Relaxed point defects in Mg3Sn3Al2Ga8P16 (Pmn21)

Each is one defect in a periodic cell, named by the atoms that it adds and removes. Nearby atoms may have rearranged, and its site needn't be the most stable one. Unless it was free, the lattice is the bulk crystal's, which may come from another functional.

One Ga vacancy (Al8Ga31Mg12P64Sn12, charge -3), loosely relaxed in r2SCAN:
127
Lattice="-7.889 0 6.493 -7.889 0 -6.493 0 -27.4649 0" pbc="T T T"
Mg -7.893 -8.078 -6.487
Mg -7.886 -1.098 -6.478
Mg -7.846 -21.714 -6.365
P -9.859 -25.029 -4.144
P -5.927 -24.747 -4.09
P -5.922 -18.16 -4.104
P -9.931 -18.06 -4.129
P -7.889 -14.836 -4.08
P -9.858 -11.547 -4.08
P -5.926 -11.547 -4.081
P -9.882 -4.536 -4.125
P -5.91 -4.527 -4.122
P -7.891 -8.19 -3.969
P -7.905 -1.191 -3.962
P -7.788 -21.751 -3.884
Mg -11.808 -26.274 -3.253
Mg -4.055 -26.154 -3.31
Sn -7.767 -26.138 -3.323
Ga -9.789 -22.792 -3.296
Mg -3.993 -19.592 -3.278
Sn -7.973 -19.397 -3.28
Ga -7.89 -12.643 -3.253
Al -5.954 -2.305 -3.259
Ga -5.942 -15.986 -3.25
Ga -9.859 -15.921 -3.247
Ga -9.872 -9.336 -3.243
Ga -5.91 -9.335 -3.243
Mg -3.947 -5.783 -3.249
Sn -7.894 -5.748 -3.242
Al -9.838 -2.319 -3.248
P -5.823 -22.944 -1.094
P -13.755 -22.909 -0.87
P -9.821 -22.93 -0.921
P -1.912 -22.892 -0.893
P -13.838 -9.371 -0.869
P -9.836 -9.371 -0.869
P -5.947 -9.371 -0.87
P -1.949 -9.372 -0.869
P -13.81 -2.407 -0.881
P -9.858 -2.404 -0.875
P -5.916 -2.406 -0.885
P -1.961 -2.408 -0.881
P -7.845 -26.152 -0.774
P -3.955 -26.211 -0.757
P -5.915 -15.953 -0.832
P -13.803 -15.949 -0.83
P -9.872 -15.943 -0.829
P -1.983 -15.947 -0.835
P -11.838 -12.652 -0.834
P -3.949 -12.653 -0.835
P -7.893 -12.624 -0.832
P -11.816 -26.225 -0.735
P -11.835 -19.289 -0.739
P -7.904 -19.272 -0.735
P -3.948 -19.327 -0.745
P -11.837 -5.758 -0.727
P -3.947 -5.756 -0.729
P -7.893 -5.675 -0.725
Mg -7.752 -21.763 -0.112
Al -9.82 -25.09 -0.013
Al -1.971 -25.073 -0.013
Al -5.904 -24.974 -0.012
Sn -3.993 -21.802 0.015
Ga -13.816 -18.195 0.018
Ga -9.86 -18.195 0.01
Ga -5.926 -18.209 -0.014
Ga -1.99 -18.194 -0.001
Ga -11.837 -14.879 -0.005
Ga -7.892 -14.88 -0.01
Ga -3.951 -14.88 -0.011
Ga -13.793 -11.571 -0.002
Ga -9.882 -11.571 -0.002
Ga -5.905 -11.57 -0.004
Ga -1.993 -11.571 -0.002
Sn -11.837 -8.168 0.017
Sn -3.948 -8.166 0.017
Mg -7.892 -8.075 0.003
Ga -13.798 -4.576 0.007
Ga -9.875 -4.573 0.005
Ga -5.909 -4.574 0.002
Ga -1.983 -4.577 0.003
Sn -11.834 -1.14 0.015
Mg -7.881 -1.074 -0.028
Sn -3.937 -1.128 -0.012
Al -13.783 -25.074 0.103
Sn -11.748 -21.734 0.114
P -9.862 -25.02 2.355
P -5.887 -25.028 2.366
P -9.943 -18.15 2.389
P -5.917 -18.116 2.368
P -11.846 -14.878 2.416
P -7.9 -14.846 2.413
P -3.961 -14.847 2.412
P -9.86 -11.55 2.413
P -5.937 -11.542 2.411
P -9.877 -4.513 2.37
P -5.916 -4.532 2.368
P -11.925 -21.987 2.549
P -3.93 -21.783 2.532
P -7.835 -21.725 2.452
P -11.835 -8.214 2.536
P -7.897 -8.187 2.52
P -3.95 -8.219 2.536
P -3.949 -1.285 2.512
P -11.846 -1.236 2.533
P -7.889 -1.181 2.51
Ga -9.854 -22.781 3.217
Mg -3.955 -19.403 3.246
Ga -9.859 -15.973 3.245
Ga -5.941 -15.951 3.247
Ga -11.839 -12.656 3.236
Ga -7.897 -12.648 3.24
Ga -3.956 -12.637 3.237
Mg -3.954 -5.792 3.246
Al -9.85 -2.293 3.243
Al -5.946 -2.318 3.242
Sn -7.883 -26.196 3.257
Ga -5.893 -22.838 3.282
Sn -7.914 -19.353 3.255
Ga -9.873 -9.337 3.25
Ga -5.918 -9.332 3.25
Sn -7.901 -5.747 3.254
P -7.894 -12.625 5.661
P -7.865 -26.16 5.771
P -7.898 -19.284 5.779
P -7.89 -5.679 5.77
Ga -7.892 -14.88 6.484

One Ga vacancy (Al8Ga31Mg12P64Sn12, charge -2, atomic moments summing to 0.5 μB), loosely relaxed in r2SCAN:
127
Lattice="-7.889 0 6.493 -7.889 0 -6.493 0 -27.4649 0" pbc="T T T"
Mg -7.89 -1.106 -6.49
P -9.869 -25.063 -4.14
P -5.98 -24.746 -4.083
P -9.898 -18.092 -4.122
P -5.899 -18.146 -4.106
P -7.889 -14.843 -4.081
P -9.858 -11.552 -4.079
P -5.926 -11.552 -4.08
P -9.88 -4.531 -4.126
P -5.911 -4.526 -4.125
P -7.872 -21.746 -3.981
P -7.893 -8.19 -3.971
P -7.903 -1.202 -3.971
Sn -7.785 -26.189 -3.31
Mg -4.073 -26.158 -3.309
Mg -3.957 -19.519 -3.258
Ga -7.891 -12.643 -3.253
Al -5.946 -2.314 -3.258
Mg -11.836 -26.29 -3.243
Ga -9.809 -22.875 -3.244
Mg -11.83 -19.402 -3.239
Sn -7.921 -19.368 -3.245
Ga -5.939 -15.966 -3.247
Ga -9.85 -15.93 -3.242
Ga -9.873 -9.336 -3.242
Ga -5.912 -9.335 -3.242
Sn -7.895 -5.75 -3.241
Al -9.847 -2.324 -3.248
P -5.82 -22.931 -1.155
P -13.73 -22.925 -0.876
P -9.813 -22.933 -0.889
P -1.938 -22.9 -0.889
P -13.839 -9.373 -0.868
P -9.838 -9.373 -0.869
P -5.95 -9.374 -0.868
P -1.949 -9.374 -0.869
P -13.814 -2.408 -0.882
P -9.86 -2.401 -0.877
P -5.923 -2.405 -0.886
P -1.967 -2.402 -0.882
P -7.86 -26.154 -0.767
P -3.969 -26.207 -0.759
P -5.91 -15.95 -0.833
P -13.803 -15.945 -0.828
P -9.867 -15.946 -0.827
P -1.983 -15.948 -0.832
P -11.837 -12.658 -0.832
P -3.947 -12.658 -0.835
P -7.892 -12.627 -0.833
P -11.836 -26.225 -0.72
P -11.829 -19.285 -0.734
P -7.891 -19.281 -0.719
P -3.942 -19.315 -0.729
P -11.838 -5.756 -0.73
P -3.949 -5.757 -0.73
P -7.894 -5.671 -0.724
Mg -7.744 -21.756 -0.089
Al -9.839 -25.106 -0.005
Al -1.988 -25.086 -0.014
Al -5.918 -24.97 -0.031
Sn -4.01 -21.777 0.01
Mg -15.719 -21.705 0.021
Ga -13.808 -18.178 0.014
Ga -9.853 -18.183 0.011
Ga -5.918 -18.189 -0.009
Ga -1.979 -18.185 0.001
Ga -11.834 -14.877 -0.003
Ga -7.888 -14.873 -0.01
Ga -3.948 -14.876 -0.005
Ga -13.793 -11.572 -0.001
Ga -9.881 -11.571 -0.001
Ga -5.903 -11.572 -0.001
Ga -1.993 -11.571 0
Sn -11.838 -8.169 0.018
Sn -3.949 -8.171 0.018
Mg -7.894 -8.076 0.003
Mg -0.005 -8.077 0.004
Ga -13.799 -4.583 0.005
Ga -9.877 -4.576 0.005
Ga -5.909 -4.579 0.001
Ga -1.989 -4.578 0.003
Sn -11.839 -1.154 0.015
Mg -7.884 -1.087 -0.021
Sn -3.947 -1.135 -0.015
Al -13.806 -25.085 0.106
Sn -11.752 -21.713 0.107
P -9.873 -25.025 2.361
P -5.9 -25.023 2.35
P -9.908 -18.135 2.387
P -5.893 -18.114 2.368
P -11.841 -14.878 2.418
P -3.954 -14.862 2.417
P -7.892 -14.848 2.411
P -9.857 -11.553 2.413
P -5.932 -11.549 2.413
P -9.878 -4.507 2.368
P -5.918 -4.529 2.365
P -3.903 -21.786 2.534
P -7.83 -21.729 2.468
P -11.836 -8.216 2.536
P -7.897 -8.187 2.521
P -3.949 -8.219 2.535
P -3.954 -1.279 2.509
P -11.85 -1.224 2.533
P -7.889 -1.181 2.512
P -11.892 -21.9 2.556
Ga -9.853 -22.809 3.227
Ga -9.85 -15.955 3.249
Ga -11.836 -12.651 3.237
Ga -7.894 -12.647 3.239
Ga -3.951 -12.641 3.24
Mg -11.835 -5.785 3.242
Mg -3.954 -5.791 3.243
Al -9.856 -2.293 3.244
Al -5.944 -2.324 3.243
Sn -7.889 -26.211 3.255
Ga -5.878 -22.854 3.282
Sn -7.89 -19.34 3.251
Ga -5.937 -15.945 3.251
Ga -9.874 -9.337 3.251
Ga -5.915 -9.334 3.251
Sn -7.902 -5.747 3.252
P -7.894 -12.627 5.66
P -7.881 -26.157 5.767
P -7.887 -19.27 5.775
P -7.895 -5.673 5.768
Ga -7.894 -14.872 6.485

One Al vacancy (Al7Ga32Mg12P64Sn12, charge -3), relaxed in r2SCAN:
127
Lattice="-7.889 0 6.493 -7.889 0 -6.493 0 -27.4649 0" pbc="T T T"
P -5.988 -25.001 -4.352
P -9.919 -25.065 -4.157
P -9.896 -18.112 -4.114
P -5.903 -18.118 -4.119
P -7.888 -14.833 -4.079
P -9.852 -11.542 -4.077
P -5.922 -11.544 -4.078
P -9.859 -4.516 -4.135
P -5.904 -4.513 -4.134
P -7.878 -21.743 -3.993
P -7.883 -8.187 -3.975
P -7.877 -1.146 -3.994
Sn -7.834 -26.144 -3.251
Ga -9.863 -22.889 -3.251
Ga -7.887 -12.632 -3.25
Mg -11.824 -5.762 -3.25
Al -9.81 -2.295 -3.262
Al -5.926 -2.283 -3.279
Ga -5.917 -22.988 -3.238
Mg -11.839 -19.423 -3.219
Sn -7.901 -19.363 -3.24
Ga -9.845 -15.94 -3.245
Ga -5.934 -15.948 -3.247
Ga -9.864 -9.319 -3.244
Ga -5.905 -9.322 -3.244
Sn -7.88 -5.736 -3.246
Mg -11.868 -26.273 -3.136
P -9.879 -22.932 -0.891
P -5.935 -22.921 -0.869
P -1.975 -22.935 -0.89
P -13.829 -9.368 -0.869
P -9.832 -9.367 -0.87
P -5.928 -9.369 -0.87
P -1.939 -9.363 -0.868
P -9.808 -2.467 -0.904
P -13.777 -2.369 -0.879
P -5.898 -2.408 -0.903
P -1.912 -2.375 -0.875
P -3.998 -26.231 -0.797
P -13.793 -23.233 -0.824
P -13.802 -15.942 -0.827
P -9.861 -15.931 -0.83
P -5.908 -15.933 -0.831
P -1.973 -15.948 -0.827
P -3.938 -12.652 -0.834
P -11.832 -12.649 -0.831
P -7.884 -12.613 -0.828
P -11.933 -26.22 -0.655
P -7.907 -26.172 -0.727
P -11.82 -19.284 -0.714
P -7.89 -19.261 -0.714
P -3.949 -19.287 -0.735
P -11.831 -5.751 -0.73
P -7.863 -5.704 -0.73
P -3.93 -5.738 -0.734
Al -9.943 -25.17 -0.053
Al -1.979 -25.17 -0.053
Sn -11.963 -21.808 -0.055
Sn -11.746 -1.1 -0.057
Al -5.939 -25.117 0.021
Mg -15.67 -21.829 -0.041
Mg -7.92 -21.711 0.006
Sn -3.945 -21.742 0.025
Ga -13.802 -18.19 -0.006
Ga -9.861 -18.171 0.008
Ga -5.921 -18.171 0.004
Ga -1.96 -18.197 0.006
Ga -11.833 -14.871 -0.007
Ga -7.886 -14.857 -0.006
Ga -3.94 -14.871 -0.004
Ga -13.787 -11.558 0
Ga -9.877 -11.556 -0.001
Ga -5.891 -11.558 -0.001
Ga -1.989 -11.554 0.001
Mg -15.771 -8.059 0.001
Sn -11.831 -8.15 0.016
Mg -7.877 -8.084 0.006
Sn -3.935 -8.141 0.015
Ga -9.847 -4.6 -0.001
Ga -5.901 -4.566 -0.002
Ga -13.793 -4.533 -0.008
Ga -1.96 -4.546 -0.005
Mg -7.879 -1.114 -0.021
Sn -3.922 -1.141 -0.018
P -9.907 -25.033 2.32
P -5.955 -25.057 2.367
P -9.886 -18.116 2.386
P -5.897 -18.118 2.38
P -11.832 -14.867 2.416
P -3.946 -14.862 2.418
P -7.886 -14.832 2.416
P -9.852 -11.542 2.415
P -5.921 -11.543 2.414
P -9.861 -4.522 2.366
P -5.9 -4.515 2.363
P -11.869 -21.805 2.483
P -3.967 -21.799 2.533
P -7.899 -21.734 2.517
P -11.83 -8.206 2.537
P -7.884 -8.187 2.524
P -3.941 -8.205 2.537
P -11.81 -1.278 2.484
P -3.931 -1.265 2.504
P -7.882 -1.178 2.504
Mg -11.965 -26.23 3.122
Ga -9.895 -22.874 3.237
Mg -11.843 -19.441 3.233
Ga -11.831 -12.64 3.236
Ga -7.887 -12.631 3.243
Ga -3.943 -12.637 3.24
Mg -11.83 -5.762 3.239
Sn -7.88 -5.734 3.249
Al -9.828 -2.297 3.245
Al -5.93 -2.294 3.25
Sn -7.966 -26.21 3.349
Sn -7.893 -19.354 3.279
Ga -9.841 -15.944 3.251
Ga -5.933 -15.945 3.251
Ga -9.865 -9.32 3.252
Ga -5.905 -9.321 3.25
Ga -5.929 -22.902 3.37
P -7.889 -12.616 5.665
P -7.814 -26.01 5.783
P -7.881 -19.313 5.8
P -7.874 -5.666 5.763
Mg -7.838 -0.945 6.448
Ga -7.887 -14.864 6.486

One Al vacancy (Al7Ga32Mg12P64Sn12, charge -2, atomic moments summing to 0.5 μB), relaxed in r2SCAN:
127
Lattice="-7.889 0 6.493 -7.889 0 -6.493 0 -27.4649 0" pbc="T T T"
P -6.001 -25.01 -4.412
P -9.899 -25.059 -4.144
P -9.885 -18.121 -4.114
P -5.892 -18.119 -4.119
P -7.887 -14.836 -4.082
P -9.852 -11.545 -4.078
P -5.922 -11.546 -4.078
P -9.861 -4.513 -4.132
P -5.906 -4.514 -4.132
P -7.86 -21.748 -3.998
P -7.885 -8.185 -3.975
P -7.888 -1.158 -3.977
Mg -4.081 -26.233 -3.353
Sn -7.824 -26.169 -3.251
Ga -5.907 -22.995 -3.254
Ga -9.842 -22.879 -3.253
Ga -7.887 -12.633 -3.25
Al -9.828 -2.302 -3.256
Al -5.937 -2.3 -3.27
Mg -11.833 -19.416 -3.231
Sn -7.887 -19.356 -3.238
Ga -9.841 -15.941 -3.246
Ga -5.934 -15.942 -3.247
Ga -9.866 -9.323 -3.244
Ga -5.905 -9.323 -3.244
Sn -7.884 -5.741 -3.245
P -9.861 -22.897 -0.89
P -5.922 -22.931 -0.882
P -1.961 -22.931 -0.888
P -13.829 -9.366 -0.871
P -9.831 -9.366 -0.871
P -5.936 -9.368 -0.872
P -1.94 -9.364 -0.87
P -13.803 -2.378 -0.878
P -9.847 -2.425 -0.892
P -5.922 -2.409 -0.897
P -1.945 -2.387 -0.884
P -3.998 -26.227 -0.786
P -13.731 -23.234 -0.811
P -1.973 -15.954 -0.831
P -13.8 -15.94 -0.83
P -9.861 -15.932 -0.832
P -5.906 -15.934 -0.833
P -11.831 -12.651 -0.832
P -3.939 -12.654 -0.834
P -7.886 -12.615 -0.829
P -11.874 -26.2 -0.739
P -7.932 -26.17 -0.725
P -11.822 -19.27 -0.722
P -7.883 -19.263 -0.714
P -3.945 -19.285 -0.732
P -11.835 -5.747 -0.732
P -7.879 -5.676 -0.729
P -3.937 -5.744 -0.732
Al -9.923 -25.094 -0.012
Al -5.951 -25.11 0.018
Al -1.978 -25.146 -0.036
Mg -15.653 -21.826 -0.04
Sn -11.932 -21.752 -0.045
Mg -7.887 -21.695 0.019
Sn -3.937 -21.729 0.017
Ga -13.807 -18.176 -0.002
Ga -9.851 -18.163 0.007
Ga -5.92 -18.162 0.006
Ga -1.951 -18.194 0.008
Ga -11.832 -14.868 -0.004
Ga -7.885 -14.856 -0.007
Ga -3.938 -14.871 -0.003
Ga -13.785 -11.558 0.001
Ga -9.878 -11.557 0.001
Ga -5.893 -11.56 0
Ga -1.989 -11.556 0.001
Sn -11.83 -8.155 0.016
Sn -3.94 -8.154 0.016
Mg -15.772 -8.062 0
Mg -7.882 -8.073 0.002
Ga -13.794 -4.551 -0.004
Ga -9.866 -4.585 0.001
Ga -5.901 -4.575 0.002
Ga -1.973 -4.56 -0.002
Sn -3.942 -1.152 -0.023
Sn -11.806 -1.111 -0.028
Mg -7.894 -1.117 -0.013
P -9.911 -25.029 2.35
P -5.974 -25.045 2.36
P -9.879 -18.124 2.382
P -5.892 -18.117 2.378
P -11.832 -14.87 2.418
P -3.942 -14.868 2.418
P -7.887 -14.837 2.413
P -9.851 -11.545 2.415
P -5.922 -11.545 2.414
P -9.867 -4.516 2.365
P -5.905 -4.516 2.366
P -11.856 -21.804 2.49
P -3.946 -21.802 2.526
P -7.869 -21.742 2.536
P -11.83 -8.206 2.535
P -7.885 -8.183 2.519
P -3.94 -8.205 2.535
P -11.831 -1.26 2.498
P -3.944 -1.271 2.5
P -7.889 -1.179 2.509
Ga -9.875 -22.86 3.243
Mg -11.837 -19.431 3.241
Ga -9.84 -15.944 3.248
Ga -5.932 -15.939 3.25
Ga -11.83 -12.64 3.237
Ga -7.887 -12.635 3.244
Ga -3.943 -12.638 3.239
Ga -9.865 -9.322 3.25
Ga -5.905 -9.323 3.248
Mg -11.831 -5.772 3.24
Mg -3.937 -5.77 3.241
Sn -7.886 -5.74 3.248
Al -9.84 -2.302 3.239
Al -5.94 -2.307 3.249
Mg -3.994 -26.286 3.265
Sn -7.959 -26.229 3.349
Sn -7.883 -19.345 3.282
Ga -5.893 -22.9 3.372
P -7.888 -12.618 5.665
P -7.842 -26.088 5.8
P -7.873 -19.323 5.8
P -7.882 -5.661 5.763
Ga -7.889 -14.863 6.484
Mg -7.877 -1.016 6.469

One Sn vacancy (Al8Ga32Mg12P64Sn11, charge -4), relaxed in r2SCAN:
127
Lattice="-7.889 0 6.493 -7.889 0 -6.493 0 -27.4649 0" pbc="T T T"
Mg -7.889 -21.669 -6.49
Mg -7.888 -1.197 -6.467
Mg -7.889 -8.021 -6.3
P -9.867 -25.041 -4.13
P -5.91 -25.041 -4.13
P -9.905 -18.093 -4.116
P -5.873 -18.093 -4.116
P -7.889 -14.818 -4.076
P -9.871 -11.558 -4.086
P -5.907 -11.557 -4.086
P -9.554 -4.614 -4.097
P -6.224 -4.614 -4.096
P -7.889 -21.707 -3.969
P -7.889 -1.244 -3.954
P -7.89 -8.076 -3.835
Mg -3.95 -26.352 -3.25
Sn -7.888 -26.322 -3.26
Ga -9.852 -15.892 -3.254
Ga -5.926 -15.892 -3.254
Ga -7.889 -12.587 -3.261
Ga -9.76 -9.292 -3.286
Ga -6.02 -9.291 -3.286
Mg -11.622 -5.729 -3.274
Mg -4.155 -5.729 -3.274
Al -9.865 -2.492 -3.299
Al -5.913 -2.491 -3.299
Ga -9.85 -22.876 -3.24
Ga -5.927 -22.876 -3.24
Mg -11.836 -19.389 -3.241
Mg -3.942 -19.389 -3.241
Sn -7.889 -19.287 -3.238
P -7.888 -5.602 -1.009
P -13.82 -22.936 -0.874
P -9.843 -22.936 -0.874
P -5.934 -22.936 -0.875
P -1.957 -22.936 -0.874
P -13.871 -9.327 -0.865
P -9.83 -9.349 -0.879
P -5.949 -9.349 -0.879
P -1.907 -9.327 -0.865
P -9.861 -2.485 -0.909
P -5.916 -2.485 -0.908
P -13.825 -2.428 -0.901
P -1.951 -2.428 -0.902
P -13.801 -15.913 -0.835
P -9.872 -15.911 -0.838
P -5.906 -15.911 -0.838
P -1.978 -15.913 -0.835
P -11.834 -12.621 -0.839
P -7.889 -12.595 -0.831
P -3.945 -12.621 -0.839
P -11.832 -26.277 -0.722
P -3.945 -26.277 -0.722
P -7.888 -26.196 -0.733
P -11.834 -19.253 -0.728
P -3.944 -19.252 -0.728
P -7.889 -19.242 -0.713
P -11.816 -5.74 -0.732
P -3.96 -5.74 -0.732
Mg -7.889 -7.903 -0.132
Mg -7.889 -1.228 -0.066
Al -13.783 -25.145 -0.004
Al -9.88 -25.146 -0.005
Al -5.897 -25.146 -0.005
Al -1.993 -25.145 -0.004
Sn -11.831 -21.701 0
Mg -7.889 -21.665 0.001
Sn -3.946 -21.7 0
Ga -13.813 -18.119 0.005
Ga -9.856 -18.118 0.004
Ga -5.923 -18.118 0.004
Ga -1.964 -18.119 0.005
Ga -11.836 -14.813 -0.008
Ga -7.889 -14.809 -0.014
Ga -3.943 -14.812 -0.008
Ga -13.789 -11.506 0
Ga -9.877 -11.5 0.005
Ga -5.901 -11.5 0.005
Ga -1.989 -11.506 0.001
Sn -11.834 -8.138 0.014
Sn -3.945 -8.139 0.013
Ga -9.748 -4.717 0.02
Ga -6.028 -4.717 0.02
Sn -11.818 -1.28 -0.006
Sn -3.958 -1.28 -0.006
Ga -13.779 -4.599 0.128
Ga -1.998 -4.599 0.128
P -9.868 -25.056 2.364
P -5.909 -25.056 2.364
P -9.898 -18.096 2.376
P -5.88 -18.096 2.376
P -11.821 -14.852 2.412
P -3.957 -14.852 2.412
P -7.889 -14.812 2.411
P -9.853 -11.514 2.422
P -5.925 -11.515 2.422
P -7.889 -8.178 2.44
P -9.908 -4.584 2.393
P -5.869 -4.584 2.392
P -11.827 -21.791 2.522
P -3.95 -21.791 2.521
P -7.889 -21.718 2.523
P -11.875 -8.208 2.536
P -3.904 -8.208 2.536
P -11.839 -1.28 2.51
P -7.888 -1.259 2.48
P -3.938 -1.28 2.51
Mg -3.939 -26.352 3.243
Sn -7.888 -26.332 3.235
Ga -9.841 -15.9 3.242
Ga -5.937 -15.9 3.242
Ga -11.829 -12.602 3.234
Ga -7.889 -12.582 3.241
Ga -3.949 -12.602 3.234
Ga -9.873 -9.254 3.248
Ga -5.906 -9.254 3.248
Al -9.874 -2.394 3.235
Al -5.903 -2.394 3.236
Ga -9.845 -22.888 3.254
Ga -5.932 -22.887 3.254
Sn -7.889 -19.298 3.255
Sn -7.889 -5.764 3.299
P -7.89 -12.596 5.661
P -7.888 -26.195 5.758
P -7.889 -19.248 5.781
P -7.889 -5.658 5.787
Ga -7.889 -14.809 6.487

One Sn vacancy (Al8Ga32Mg12P64Sn11, charge -2), relaxed in r2SCAN:
127
Lattice="-7.889 0 6.493 -7.889 0 -6.493 0 -27.4649 0" pbc="T T T"
Mg -7.889 -8.112 -6.285
P -9.896 -25.027 -4.134
P -5.88 -25.026 -4.134
P -9.892 -18.093 -4.118
P -5.887 -18.093 -4.118
P -7.889 -14.817 -4.078
P -9.875 -11.567 -4.089
P -5.904 -11.566 -4.089
P -9.072 -4.542 -4.133
P -6.705 -4.542 -4.134
P -7.889 -21.706 -3.975
P -7.888 -1.084 -3.978
P -7.89 -8.092 -3.826
Mg -11.809 -26.422 -3.263
Mg -3.967 -26.422 -3.264
Ga -9.85 -15.889 -3.251
Ga -5.929 -15.889 -3.251
Ga -7.889 -12.589 -3.265
Ga -9.759 -9.324 -3.289
Ga -6.02 -9.323 -3.289
Al -9.716 -2.407 -3.263
Al -6.06 -2.407 -3.263
Sn -7.888 -26.191 -3.232
Ga -9.864 -22.856 -3.245
Ga -5.914 -22.855 -3.244
Mg -3.939 -19.373 -3.243
Sn -7.889 -19.286 -3.232
Mg -11.441 -5.786 -3.197
Mg -4.334 -5.786 -3.197
P -13.809 -22.928 -0.879
P -9.858 -22.94 -0.878
P -5.919 -22.94 -0.878
P -1.969 -22.928 -0.879
P -13.86 -9.336 -0.873
P -9.847 -9.346 -0.885
P -5.932 -9.345 -0.885
P -1.918 -9.336 -0.873
P -7.888 -5.573 -0.943
P -9.855 -2.486 -0.891
P -5.922 -2.485 -0.891
P -13.845 -2.417 -0.903
P -1.931 -2.417 -0.903
P -13.801 -15.912 -0.835
P -9.867 -15.909 -0.837
P -5.912 -15.909 -0.837
P -1.978 -15.912 -0.836
P -11.834 -12.625 -0.836
P -7.889 -12.583 -0.837
P -3.945 -12.625 -0.836
P -11.839 -26.288 -0.731
P -3.938 -26.289 -0.731
P -7.888 -26.181 -0.719
P -11.832 -19.263 -0.727
P -3.947 -19.262 -0.726
P -7.89 -19.25 -0.715
P -11.844 -5.7 -0.655
P -3.932 -5.7 -0.655
Mg -7.89 -7.923 -0.189
Mg -7.889 -1.202 -0.054
Al -13.782 -25.129 -0.011
Al -9.89 -25.142 0.001
Al -5.887 -25.142 0.001
Al -1.995 -25.128 -0.011
Sn -11.83 -21.692 0.003
Mg -7.889 -21.675 -0.009
Sn -3.948 -21.692 0.003
Ga -13.818 -18.121 0.003
Ga -9.847 -18.118 0.004
Ga -5.931 -18.118 0.004
Ga -1.96 -18.121 0.002
Ga -11.833 -14.819 -0.006
Ga -7.889 -14.801 -0.01
Ga -3.945 -14.818 -0.006
Ga -13.788 -11.521 -0.002
Ga -9.882 -11.502 0.002
Ga -5.897 -11.501 0.002
Ga -1.991 -11.52 -0.002
Sn -11.844 -8.145 0.023
Sn -3.935 -8.146 0.023
Ga -13.917 -4.602 0.041
Ga -1.86 -4.602 0.042
Sn -11.829 -1.272 -0.021
Sn -3.947 -1.272 -0.021
Ga -9.758 -4.696 0.08
Ga -6.018 -4.695 0.08
P -9.889 -25.085 2.371
P -5.888 -25.084 2.371
P -9.881 -18.095 2.375
P -5.897 -18.095 2.375
P -11.82 -14.854 2.412
P -3.959 -14.854 2.412
P -7.889 -14.794 2.411
P -9.863 -11.506 2.415
P -5.915 -11.507 2.415
P -7.889 -8.198 2.411
P -9.995 -4.615 2.437
P -5.781 -4.615 2.437
P -11.818 -21.778 2.519
P -3.959 -21.778 2.519
P -7.889 -21.732 2.512
P -11.901 -8.198 2.544
P -3.877 -8.199 2.544
P -11.896 -1.398 2.497
P -3.88 -1.397 2.497
P -7.888 -1.265 2.485
Sn -7.888 -26.32 3.228
Ga -9.834 -15.895 3.244
Ga -5.945 -15.895 3.244
Ga -11.827 -12.606 3.239
Ga -7.889 -12.568 3.24
Ga -3.951 -12.607 3.239
Ga -9.882 -9.256 3.244
Ga -5.897 -9.256 3.244
Sn -7.888 -5.804 3.208
Al -9.873 -2.418 3.233
Al -5.903 -2.418 3.233
Ga -9.852 -22.893 3.25
Ga -5.926 -22.893 3.25
Mg -3.95 -19.373 3.25
Sn -7.889 -19.307 3.259
P -7.889 -26.166 5.745
P -7.89 -12.597 5.657
P -7.888 -5.773 5.697
P -7.889 -19.25 5.776
Mg -7.889 -21.669 6.49
Ga -7.89 -14.814 6.488
Mg -7.888 -1.135 6.49
